Relaxed structures: GaAs0.1875P0.8125/AlAs on GaAs(001)

Each layer is strained to the substrate's lattice, and an alloy is one quasirandom cell.

A superlattice of the two layers (Al24As29Ga24P19), relaxed in r2SCAN:
96
Lattice="7.9917 0 0 0 7.9917 0 0 0 32.985" pbc="T T T"
Ga 7.943 0 0.637
Ga 3.996 4.008 0.65
Ga 4.042 7.98 0.619
Ga 0 3.996 0.671
P 2.009 4.005 1.986
P 5.984 4.005 1.968
As 2.006 7.983 1.984
P 5.983 7.983 1.987
Ga 2.047 2.042 3.323
Ga 5.948 2.011 3.274
Ga 5.989 5.981 3.313
Ga 2.002 5.95 3.361
As 7.978 2.011 4.649
P 4.013 2.013 4.657
P 4.011 5.979 4.657
P 7.977 5.977 4.651
Ga 4.008 3.999 5.997
Ga 7.983 4.038 6.025
Ga 7.945 7.945 5.981
Ga 4.041 7.989 5.952
P 2.004 4.003 7.324
P 5.99 4.003 7.325
As 2.003 7.984 7.323
P 5.988 7.984 7.325
Ga 5.995 2.008 8.633
Ga 5.988 5.984 8.643
Ga 1.997 2.043 8.675
Ga 2.004 5.949 8.687
P 4.01 2.013 9.969
P 7.977 2.013 9.972
P 4.011 5.979 9.97
P 7.977 5.979 9.975
Ga 7.947 0.001 11.266
Ga 4.009 4.003 11.3
Ga 7.978 3.995 11.313
Ga 4.04 7.986 11.254
P 2.006 4.002 12.612
P 5.986 4.001 12.631
As 2.005 7.987 12.614
P 5.985 7.986 12.616
Ga 5.95 1.998 13.924
Ga 2.042 2.045 13.954
Ga 2 5.948 13.984
Ga 5.99 5.993 13.956
P 4.004 2.005 15.302
As 7.984 2.004 15.305
P 4.002 5.987 15.298
P 7.984 5.986 15.296
Al 4.007 4 16.621
Al 0.001 7.945 16.646
Al 3.995 7.988 16.607
Al 7.981 4.042 16.66
As 2.008 4.004 18.043
As 2.008 7.983 18.043
As 5.983 7.982 18.043
As 5.983 4.005 18.064
Al 1.999 1.998 19.452
Al 5.993 1.993 19.458
Al 2.009 5.993 19.469
Al 5.983 5.998 19.476
As 0.002 1.996 20.874
As 3.994 1.996 20.877
As 0.002 5.995 20.878
As 3.994 5.995 20.897
Al 0.001 0.001 22.296
Al 3.995 0.004 22.303
Al 0 3.995 22.294
Al 3.996 3.992 22.301
As 1.996 0.001 23.716
As 5.996 0.001 23.716
As 1.996 3.994 23.715
As 5.996 3.994 23.715
Al 1.997 1.997 25.133
Al 5.995 1.998 25.134
Al 1.998 5.995 25.131
Al 5.994 5.994 25.133
As 0.001 1.996 26.549
As 0.001 5.995 26.55
As 3.995 1.996 26.55
As 3.995 5.995 26.55
Al 0 0.001 27.969
Al 3.996 0 27.972
Al 0.005 3.995 27.962
Al 3.991 3.996 27.965
As 1.996 0.002 29.39
As 5.996 0.002 29.39
As 1.996 3.994 29.39
As 5.996 3.994 29.368
Al 1.997 1.997 30.813
Al 5.995 2.009 30.798
Al 1.993 5.995 30.805
Al 5.999 5.982 30.79
As 4.003 2.006 32.214
As 7.984 2.007 32.219
As 4.003 5.986 32.192
As 7.985 5.985 32.217
